Relaxed structures from a DFT study of OH on Se's site in free-standing monolayer 1T-HfSe2

They can include metastable forms and reference structures, such as a clean host or a free molecule. Learned potentials proposed many of the starting structures, and made any amorphous part.

A slab (HHf36OSe71, charge -2, net moment 1 μB), relaxed in r2SCAN+rVV10:
109
Lattice="22.5286 0 0 -11.2643 19.5103 0 0 0 19" pbc="T T F"
Se 20.559 1.029 7.557
Se 16.859 1.082 7.707
Se 15.019 4.338 7.741
Se 18.797 4.324 7.7
Se 9.389 14.089 7.745
Se 7.49 17.31 7.709
Se 11.265 17.369 7.703
Se 1.953 1.119 7.758
Se 5.65 1.09 7.782
Se 9.381 1.08 7.786
Se 13.128 1.083 7.765
Se 7.497 4.326 7.794
Se 11.263 4.333 7.777
Se 0.07 4.383 7.757
Se -1.864 7.599 7.768
Se 1.893 7.601 7.782
Se 5.618 7.582 7.794
Se 9.381 7.584 7.778
Se 13.145 7.59 7.761
Se 16.914 7.584 7.764
Se -3.75 10.843 7.778
Se 0.009 10.84 7.795
Se 3.749 10.837 7.787
Se 7.506 10.841 7.778
Se 11.269 10.842 7.762
Se 15.029 10.845 7.778
Se -5.627 14.093 7.779
Se -1.875 14.092 7.792
Se 1.872 14.085 7.781
Se 5.625 14.08 7.768
Se 13.148 14.109 7.767
Se -7.494 17.348 7.77
Se -0.007 17.341 7.78
Se 3.742 17.334 7.762
Se -3.751 17.35 7.794
Se 3.656 4.279 7.908
Hf -0.036 0.142 9.196
Hf -1.772 3.151 9.194
Hf 7.498 19.505 9.222
Hf 3.737 0.038 9.332
Hf 11.258 0 9.342
Hf 15.012 0.001 9.308
Hf 9.361 3.248 9.343
Hf 13.141 3.252 9.321
Hf 16.925 3.253 9.26
Hf -3.717 6.463 9.294
Hf 0.026 6.469 9.329
Hf 7.496 6.495 9.341
Hf 11.268 6.501 9.324
Hf 15.037 6.5 9.308
Hf -5.618 9.749 9.33
Hf -1.869 9.738 9.342
Hf 5.617 9.736 9.344
Hf 9.386 9.759 9.324
Hf 13.148 9.759 9.324
Hf -7.508 13.023 9.332
Hf -3.757 13.006 9.345
Hf 3.751 13.001 9.344
Hf 7.509 13.007 9.323
Hf 11.27 13.024 9.31
Hf -9.404 16.312 9.298
Hf -5.643 16.275 9.342
Hf -1.888 16.258 9.35
Hf 1.871 16.255 9.334
Hf 5.629 16.252 9.31
Hf 9.401 16.284 9.263
Hf 7.495 0.008 9.364
Hf 5.565 3.249 9.355
Hf 3.721 6.447 9.355
Hf 1.877 9.739 9.364
Hf -0.006 12.999 9.351
Hf 1.678 3.136 9.651
O -0.16 2.077 9.884
Se 15.052 2.173 10.849
Se 18.842 2.153 10.786
Se -1.861 5.298 10.828
Se 5.652 18.439 10.835
Se -9.484 18.502 10.832
Se 9.407 18.493 10.789
Se 7.521 2.171 10.911
Se 11.279 2.172 10.892
Se 5.636 5.422 10.916
Se 9.394 5.425 10.894
Se 13.152 5.42 10.872
Se 16.915 5.393 10.852
Se -3.753 8.629 10.875
Se -0.012 8.673 10.905
Se 3.763 8.68 10.911
Se 7.518 8.674 10.894
Se 11.267 8.673 10.878
Se 15.023 8.66 10.882
Se -5.642 11.916 10.891
Se -1.884 11.919 10.907
Se 1.879 11.928 10.905
Se 5.643 11.933 10.893
Se 9.393 11.932 10.874
Se 13.135 11.931 10.884
Se -7.544 15.197 10.877
Se -3.761 15.171 10.907
Se 0.001 15.176 10.899
Se 3.763 15.182 10.891
Se 7.529 15.2 10.851
Se 11.25 15.204 10.856
Se -5.636 18.415 10.906
Se -1.872 18.425 10.904
Se 1.888 18.43 10.889
Se 3.832 2.089 10.966
Se 1.847 5.525 10.964
H 1.443 2.999 11.443

A slab (HHf36OSe71, net moment 1 μB), relaxed in HSE06:
109
Lattice="22.623 0 0 -11.3115 19.5921 0 0 0 19" pbc="T T F"
Se 20.643 1.033 7.571
Se 16.928 1.084 7.723
Se 18.877 4.346 7.71
Se 7.519 17.382 7.726
Se 11.317 17.44 7.716
Se 1.971 1.117 7.761
Se 5.678 1.096 7.794
Se 9.421 1.086 7.806
Se 13.18 1.086 7.781
Se 7.529 4.35 7.811
Se 0.067 4.416 7.762
Se 11.306 4.353 7.791
Se 15.077 4.359 7.757
Se -1.867 7.636 7.792
Se 1.904 7.634 7.801
Se 5.644 7.611 7.816
Se 9.42 7.617 7.798
Se 13.2 7.623 7.785
Se 16.984 7.618 7.78
Se -3.763 10.891 7.812
Se 0.008 10.886 7.819
Se 3.766 10.881 7.812
Se 7.537 10.881 7.797
Se 11.315 10.887 7.789
Se 15.091 10.891 7.8
Se -1.884 14.149 7.82
Se 1.879 14.143 7.812
Se 5.646 14.136 7.787
Se 9.428 14.143 7.765
Se -5.648 14.152 7.812
Se 13.203 14.165 7.785
Se -7.519 17.421 7.793
Se -3.766 17.419 7.816
Se -0.008 17.412 7.81
Se 3.755 17.404 7.781
Se 3.673 4.299 7.91
Hf -0.031 0.157 9.21
Hf -1.768 3.163 9.206
Hf 7.533 19.588 9.239
Hf 3.75 0.041 9.348
Hf 15.078 0.002 9.327
Hf 13.199 3.264 9.335
Hf 17.002 3.263 9.268
Hf -3.734 6.487 9.306
Hf 11.31 6.527 9.343
Hf 15.098 6.524 9.325
Hf 9.423 9.797 9.347
Hf 13.201 9.799 9.346
Hf 7.542 13.064 9.342
Hf 11.313 13.08 9.331
Hf 5.656 16.322 9.331
Hf -9.446 16.381 9.312
Hf 9.442 16.36 9.274
Hf 7.526 0.009 9.381
Hf 11.304 0.003 9.362
Hf 5.591 3.261 9.367
Hf 9.401 3.264 9.359
Hf 0.025 6.492 9.353
Hf 3.736 6.477 9.374
Hf 7.524 6.52 9.366
Hf -5.643 9.787 9.353
Hf -1.875 9.774 9.37
Hf 1.886 9.778 9.388
Hf 5.642 9.776 9.366
Hf -7.542 13.078 9.356
Hf -3.773 13.06 9.377
Hf -0.005 13.053 9.381
Hf 3.769 13.053 9.368
Hf -5.67 16.346 9.37
Hf -1.895 16.326 9.379
Hf 1.881 16.324 9.359
Hf 1.703 3.16 9.629
O -0.146 2.095 9.875
Se 18.918 2.167 10.796
Se -1.869 5.318 10.847
Se -9.523 18.583 10.848
Se 9.449 18.568 10.799
Se 7.547 2.18 10.927
Se 11.323 2.184 10.907
Se 15.115 2.185 10.864
Se 5.659 5.442 10.934
Se 9.435 5.444 10.913
Se 13.211 5.44 10.892
Se 16.988 5.411 10.863
Se -3.77 8.661 10.899
Se -0.011 8.707 10.927
Se 3.776 8.71 10.934
Se 7.548 8.712 10.917
Se 11.315 8.708 10.903
Se 15.084 8.693 10.899
Se -5.668 11.965 10.919
Se -1.892 11.968 10.931
Se 1.889 11.977 10.934
Se 5.667 11.979 10.913
Se 9.432 11.985 10.898
Se 13.187 11.98 10.902
Se -3.778 15.236 10.93
Se 0.003 15.241 10.929
Se 3.781 15.246 10.909
Se -7.579 15.262 10.902
Se 7.564 15.264 10.87
Se 11.296 15.273 10.869
Se -5.66 18.496 10.923
Se -1.88 18.506 10.929
Se 1.896 18.51 10.906
Se 5.677 18.518 10.855
Se 3.845 2.102 10.977
Se 1.856 5.539 10.982
H 1.495 3.037 11.429

A slab (HHf36OSe71, charge -1, net moment 2 μB), relaxed in HSE06:
109
Lattice="22.623 0 0 -11.3115 19.5921 0 0 0 19" pbc="T T F"
Se 1.924 1.066 7.815
Se 20.7 1.066 7.806
Se 0.001 4.397 7.809
Se 3.796 4.368 7.913
Se 18.825 4.37 7.909
Se 11.312 17.386 7.91
Se 5.684 1.1 7.969
Se 9.432 1.098 8.037
Se 13.188 1.098 8.029
Se 16.936 1.101 7.971
Se 7.545 4.363 8.028
Se 11.31 4.362 8.048
Se 15.076 4.364 8.026
Se -1.911 7.639 7.972
Se 1.91 7.636 7.966
Se 5.666 7.618 8.032
Se 16.955 7.618 8.025
Se -3.783 10.886 8.029
Se -0.001 10.891 8.012
Se 3.782 10.885 8.029
Se 7.548 10.88 8.046
Se 15.074 10.881 8.047
Se -5.662 14.14 8.036
Se -1.889 14.149 8.031
Se 1.886 14.149 8.036
Se 5.66 14.139 8.028
Se 9.432 14.14 8.03
Se 13.191 14.141 8.025
Se -7.537 17.386 7.968
Se -3.767 17.413 8.015
Se -0.001 17.418 8.032
Se 3.763 17.412 8.011
Se 7.538 17.384 7.964
Se 9.428 7.62 8.061
Se 13.193 7.621 8.066
Se 11.312 10.881 8.061
Hf 1.899 3.27 9.32
Hf 20.722 3.274 9.314
Hf 11.314 19.579 9.317
Hf 3.771 0 9.465
Hf 18.854 0 9.455
Hf 16.958 3.261 9.547
Hf -3.771 6.541 9.547
Hf 0.001 6.529 9.458
Hf -9.418 16.323 9.548
Hf 9.421 16.324 9.546
Hf 11.311 -0.001 9.594
Hf 5.663 3.259 9.552
Hf 9.428 3.265 9.604
Hf 13.192 3.265 9.603
Hf 3.771 6.537 9.55
Hf 7.539 6.528 9.612
Hf 11.312 6.532 9.628
Hf 15.083 6.53 9.611
Hf -5.658 9.799 9.602
Hf -1.883 9.797 9.566
Hf 1.882 9.795 9.567
Hf 5.658 9.797 9.602
Hf 9.429 9.794 9.626
Hf 13.196 9.795 9.627
Hf -7.539 13.059 9.602
Hf -3.77 13.062 9.594
Hf -0.001 13.062 9.59
Hf 3.769 13.062 9.591
Hf 7.541 13.059 9.6
Hf 11.313 13.064 9.609
Hf -5.654 16.329 9.569
Hf -1.886 16.327 9.592
Hf 1.884 16.327 9.59
Hf 5.654 16.33 9.565
Hf -3.772 19.589 9.571
Hf 3.771 19.59 9.566
O 0.002 2.173 10.214
Se 3.64 2.188 11.016
Se 18.983 2.187 11.009
Se -1.829 5.322 11.01
Se 1.832 5.325 11.007
Se -9.502 18.611 11.014
Se 9.501 18.608 11.004
Se 7.501 2.175 11.141
Se 15.127 2.174 11.138
Se 5.617 5.419 11.13
Se 17.007 5.419 11.119
Se 0 8.648 11.092
Se -3.746 8.67 11.138
Se 3.75 8.671 11.138
Se -1.882 11.957 11.141
Se 1.885 11.957 11.145
Se -3.783 15.247 11.149
Se 3.785 15.247 11.144
Se -7.56 15.275 11.139
Se 7.563 15.275 11.135
Se 11.312 15.284 11.125
Se -5.705 18.531 11.091
Se 1.901 18.509 11.141
Se 5.708 18.533 11.091
H 0.002 2.173 11.178
Se 11.312 2.173 11.165
Se 9.416 5.433 11.171
Se 13.21 5.433 11.176
Se 7.528 8.701 11.174
Se 11.313 8.707 11.194
Se 15.096 8.701 11.175
Se -5.652 11.974 11.165
Se 5.654 11.975 11.156
Se 9.425 11.988 11.173
Se 13.199 11.987 11.169
Se 0.002 15.237 11.153
Se -1.899 18.51 11.15

A slab (HHf36OSe71, charge +1), relaxed in rev-vdW-DF2:
109
Lattice="22.4991 0 0 -11.2495 19.4848 0 0 0 19" pbc="T T F"
Se 1.914 1.059 7.785
Se 20.586 1.06 7.785
Se 0 4.374 7.785
Se 5.657 1.101 7.945
Se 16.843 1.1 7.945
Se 3.785 4.35 7.893
Se 18.715 4.35 7.895
Se -1.907 7.595 7.945
Se 1.908 7.596 7.944
Se -7.5 17.283 7.946
Se 7.501 17.282 7.946
Se 11.25 17.28 7.896
Se 9.382 1.097 8.008
Se 13.117 1.098 8.008
Se 7.507 4.345 8.015
Se 11.25 4.344 8.039
Se 14.992 4.345 8.015
Se 5.642 7.576 8.015
Se 16.857 7.576 8.016
Se -3.767 10.824 8.008
Se 0 10.83 7.985
Se 3.768 10.824 8.007
Se 7.512 10.818 8.039
Se 14.987 10.818 8.039
Se -5.634 14.058 8.008
Se -1.878 14.07 8.002
Se 1.878 14.07 8.002
Se 5.635 14.058 8.008
Se 9.384 14.058 8.016
Se 13.115 14.059 8.016
Se -3.745 17.317 7.985
Se 0 17.323 8.002
Se 3.746 17.317 7.985
Se 9.38 7.58 8.059
Se 13.119 7.58 8.059
Se 11.25 10.818 8.059
Hf 1.897 3.261 9.301
Hf 20.602 3.258 9.305
Hf 11.251 19.462 9.306
Hf 3.75 0.002 9.438
Hf 18.75 0.001 9.438
Hf 0.002 6.492 9.436
Hf 5.638 3.24 9.549
Hf 16.861 3.242 9.549
Hf -3.749 6.508 9.55
Hf 3.753 6.51 9.549
Hf -9.364 16.23 9.55
Hf 9.38 3.246 9.601
Hf 13.12 3.246 9.602
Hf 7.501 6.495 9.621
Hf 11.251 6.498 9.64
Hf 15 6.496 9.621
Hf -5.626 9.746 9.6
Hf -1.869 9.745 9.554
Hf 1.869 9.746 9.554
Hf 5.627 9.748 9.6
Hf 9.377 9.741 9.639
Hf 13.122 9.742 9.639
Hf -7.496 12.986 9.601
Hf -3.747 12.991 9.58
Hf 0 12.991 9.574
Hf 3.747 12.991 9.579
Hf 7.497 12.988 9.601
Hf 11.249 12.991 9.621
Hf -5.619 16.24 9.555
Hf -1.873 16.235 9.574
Hf 1.873 16.236 9.574
Hf 5.618 16.24 9.555
Hf 9.363 16.232 9.551
Hf -3.748 19.477 9.555
Hf 0.001 19.481 9.579
Hf 3.75 19.477 9.555
O 0.001 2.164 10.207
Se 3.621 2.175 11.013
Se 18.88 2.174 11.014
Se -1.818 5.295 11.013
Se 1.818 5.294 11.013
Se -9.448 18.51 11.015
Se 9.448 18.509 11.014
Se 7.458 2.158 11.143
Se 15.042 2.158 11.143
Se 5.582 5.388 11.139
Se 16.917 5.387 11.14
Se -3.723 8.627 11.143
Se 0.001 8.6 11.089
Se 3.723 8.627 11.142
Se -1.871 11.893 11.145
Se 1.872 11.893 11.144
Se -7.514 15.194 11.144
Se -3.76 15.165 11.145
Se 0 15.154 11.15
Se 3.761 15.164 11.145
Se 7.515 15.194 11.144
Se 11.25 15.204 11.141
Se -5.676 18.432 11.09
Se -1.889 18.406 11.145
Se 1.889 18.406 11.145
Se 5.676 18.432 11.09
H 0.003 2.165 11.187
Se 11.25 2.157 11.171
Se 9.362 5.398 11.193
Se 13.136 5.398 11.194
Se 7.481 8.656 11.193
Se 11.25 8.66 11.215
Se 15.018 8.656 11.194
Se -5.618 11.911 11.171
Se 5.618 11.911 11.171
Se 9.369 11.925 11.194
Se 13.131 11.925 11.194

A slab (HHf36OSe71, net moment 1 μB), relaxed in rev-vdW-DF2:
109
Lattice="22.4991 0 0 -11.2495 19.4848 0 0 0 19" pbc="T T F"
Se 1.916 1.06 7.786
Se 20.585 1.06 7.784
Se 0.001 4.376 7.785
Se 5.657 1.099 7.945
Se 16.843 1.099 7.943
Se 3.785 4.351 7.889
Se 18.717 4.35 7.888
Se -1.904 7.597 7.945
Se 1.905 7.596 7.944
Se -7.497 17.285 7.945
Se 7.498 17.285 7.943
Se 11.25 17.28 7.886
Se 9.382 1.097 8.008
Se 13.116 1.097 8.006
Se 7.507 4.345 8.013
Se 11.249 4.343 8.029
Se 14.992 4.345 8.011
Se 5.641 7.577 8.013
Se 16.859 7.577 8.011
Se -3.765 10.825 8.007
Se 0 10.831 7.981
Se 3.766 10.825 8.007
Se 7.511 10.819 8.029
Se 14.988 10.819 8.029
Se -5.632 14.059 8.008
Se -1.878 14.071 8.004
Se 1.878 14.071 8.003
Se 5.633 14.059 8.006
Se 9.384 14.059 8.011
Se 13.116 14.059 8.012
Se -3.745 17.318 7.983
Se 0 17.324 8.003
Se 3.745 17.318 7.98
Se 9.379 7.58 8.053
Se 13.12 7.581 8.053
Se 11.25 10.82 8.053
Hf 1.896 3.26 9.305
Hf 20.605 3.259 9.306
Hf 11.25 19.457 9.303
Hf 3.748 0.001 9.442
Hf 18.751 0.001 9.44
Hf 0 6.494 9.441
Hf 5.637 3.242 9.548
Hf 16.862 3.242 9.545
Hf -3.751 6.508 9.546
Hf 3.751 6.509 9.548
Hf -9.362 16.229 9.547
Hf 9.362 16.229 9.545
Hf 9.38 3.247 9.599
Hf 13.12 3.247 9.597
Hf 7.499 6.495 9.617
Hf 11.249 6.498 9.633
Hf 15 6.495 9.615
Hf -5.626 9.747 9.598
Hf -1.87 9.746 9.555
Hf 1.87 9.746 9.555
Hf 5.626 9.747 9.599
Hf 9.377 9.741 9.633
Hf 13.122 9.741 9.633
Hf -7.496 12.986 9.599
Hf -3.747 12.992 9.58
Hf 0 12.992 9.576
Hf 3.747 12.992 9.579
Hf 7.496 12.986 9.598
Hf 11.249 12.99 9.616
Hf -5.619 16.241 9.557
Hf -1.873 16.237 9.577
Hf 1.874 16.237 9.575
Hf 5.619 16.241 9.554
Hf -3.75 19.48 9.557
Hf 0 19.483 9.58
Hf 3.75 19.48 9.554
O 0 2.164 10.207
Se 3.621 2.176 11.015
Se 18.878 2.176 11.014
Se -1.82 5.296 11.015
Se 1.819 5.296 11.015
Se -9.449 18.509 11.014
Se 9.448 18.509 11.013
Se 7.458 2.161 11.149
Se 15.042 2.16 11.147
Se 5.584 5.39 11.139
Se 16.915 5.389 11.137
Se -3.725 8.626 11.148
Se -0.001 8.6 11.091
Se 3.724 8.627 11.149
Se -1.872 11.893 11.146
Se 1.872 11.894 11.146
Se -7.517 15.194 11.149
Se -3.761 15.165 11.147
Se 3.761 15.165 11.145
Se 7.516 15.195 11.147
Se 11.249 15.202 11.137
Se -5.677 18.433 11.093
Se -1.888 18.408 11.147
Se 1.889 18.408 11.145
Se 5.676 18.433 11.09
H 0.001 2.161 11.187
Se 11.25 2.158 11.17
Se 9.363 5.401 11.19
Se 13.137 5.4 11.189
Se 7.482 8.657 11.19
Se 11.25 8.66 11.216
Se 15.016 8.656 11.189
Se -5.619 11.911 11.171
Se 5.618 11.912 11.169
Se 9.369 11.925 11.19
Se 13.129 11.924 11.19
Se 0.001 15.155 11.156

A slab (HHf36OSe71, charge -1), relaxed in rev-vdW-DF2:
109
Lattice="22.4991 0 0 -11.2495 19.4848 0 0 0 19" pbc="T T F"
Se 20.533 1.029 7.549
Se 1.95 1.117 7.731
Se 16.837 1.078 7.701
Se 14.998 4.328 7.73
Se 18.776 4.314 7.682
Se 0.068 4.377 7.73
Se -1.864 7.591 7.748
Se 13.121 7.578 7.75
Se 16.887 7.57 7.739
Se 9.372 14.071 7.734
Se 13.124 14.088 7.743
Se 7.478 17.288 7.703
Se 11.249 17.348 7.684
Se 5.648 1.091 7.765
Se 9.369 1.08 7.785
Se 13.109 1.079 7.758
Se 7.485 4.32 7.79
Se 11.246 4.325 7.766
Se 1.894 7.595 7.764
Se 5.608 7.57 7.791
Se 9.359 7.57 7.77
Se -3.741 10.831 7.763
Se 0.015 10.827 7.782
Se 3.746 10.822 7.787
Se 7.494 10.825 7.769
Se 11.248 10.823 7.752
Se 15.005 10.829 7.753
Se -5.616 14.077 7.764
Se -1.869 14.076 7.78
Se 1.873 14.067 7.783
Se 5.615 14.06 7.761
Se -7.483 17.322 7.751
Se -3.741 17.331 7.783
Se -0.006 17.319 7.782
Se 3.737 17.311 7.756
Se 3.649 4.272 7.887
Hf -0.034 0.135 9.203
Hf -1.775 3.153 9.203
Hf 7.491 19.481 9.227
Hf 14.993 0.002 9.321
Hf 3.727 0.05 9.319
Hf 13.115 3.248 9.328
Hf 16.898 3.248 9.262
Hf -3.707 6.454 9.288
Hf 0.034 6.451 9.316
Hf 11.25 6.489 9.328
Hf 15.02 6.49 9.305
Hf -5.611 9.737 9.317
Hf -1.863 9.717 9.339
Hf 9.369 9.745 9.331
Hf 13.125 9.744 9.322
Hf -7.498 13.006 9.32
Hf -3.751 12.989 9.343
Hf 7.497 12.983 9.332
Hf 11.255 13.01 9.309
Hf 1.868 16.233 9.346
Hf 5.623 16.23 9.323
Hf -9.391 16.295 9.292
Hf -5.641 16.261 9.342
Hf 9.387 16.26 9.265
Hf 7.479 0.007 9.378
Hf 11.24 0.004 9.355
Hf 5.552 3.247 9.362
Hf 9.337 3.242 9.354
Hf 3.716 6.434 9.362
Hf 7.486 6.486 9.358
Hf 1.871 9.72 9.377
Hf 5.603 9.714 9.356
Hf -0.006 12.979 9.362
Hf 3.748 12.979 9.357
Hf -1.887 16.237 9.362
Hf 1.685 3.138 9.632
O -0.142 2.084 9.899
Se 18.82 2.156 10.807
Se -1.861 5.298 10.845
Se -9.467 18.473 10.847
Se 9.402 18.468 10.808
Se 7.511 2.168 10.941
Se 11.268 2.172 10.916
Se 15.039 2.175 10.872
Se 5.622 5.411 10.945
Se 9.383 5.419 10.919
Se 13.139 5.415 10.894
Se 16.893 5.389 10.863
Se -3.748 8.618 10.886
Se 15.007 8.65 10.887
Se -0.016 8.656 10.92
Se 3.757 8.667 10.942
Se 7.51 8.663 10.921
Se 11.259 8.664 10.9
Se -5.637 11.899 10.902
Se -1.885 11.901 10.919
Se 1.877 11.913 10.935
Se 5.639 11.919 10.919
Se 9.384 11.918 10.897
Se 13.121 11.917 10.89
Se -3.76 15.149 10.92
Se -7.534 15.176 10.889
Se 0.004 15.157 10.929
Se 3.762 15.165 10.915
Se 7.527 15.184 10.876
Se 11.239 15.183 10.867
Se -5.635 18.391 10.921
Se -1.868 18.402 10.934
Se 1.889 18.408 10.913
Se 5.652 18.419 10.862
Se 3.826 2.076 10.986
Se 1.835 5.523 10.984
H 1.503 3.033 11.451
